Relaxed crystal structures

SrIn2Se4 (Cccm), relaxed in r2SCAN+rVV10:
{"group": "Cccm", "cell": {"a": 6.765, "b": 10.897, "c": 11.024}, "sites": [["Sr", "4a", 0, 0, 0.25], ["In", "8l", 0.0031, 0.2726, 0], ["Se", "8k", 0.25, 0.25, 0.1805], ["Se", "8l", 0.2208, 0.9293, 0]]}

CaIn2S4 (Imma), relaxed in r2SCAN+rVV10:
{"group": "Imma", "cell": {"a": 7.933, "b": 7.717, "c": 10.947}, "sites": [["Ca", "4b", 0, 0, 0.5], ["In", "4c", 0.25, 0.25, 0.25], ["In", "4e", 0, 0.25, 0.888], ["S", "8h", 0, 0.484, 0.247], ["S", "8i", 0.2434, 0.25, 0.4872]]}

SrIn2S4 (Cmcm), relaxed in r2SCAN+rVV10:
{"group": "Cmcm", "cell": {"a": 3.926, "b": 12.788, "c": 12.552}, "sites": [["Sr", "4c", 0, 0.3939, 0.25], ["In", "8f", 0, 0.1387, 0.0673], ["S", "4c", 0, 0.0593, 0.25], ["S", "4b", 0, 0.5, 0], ["S", "8f", 0, 0.2257, 0.6131]]}
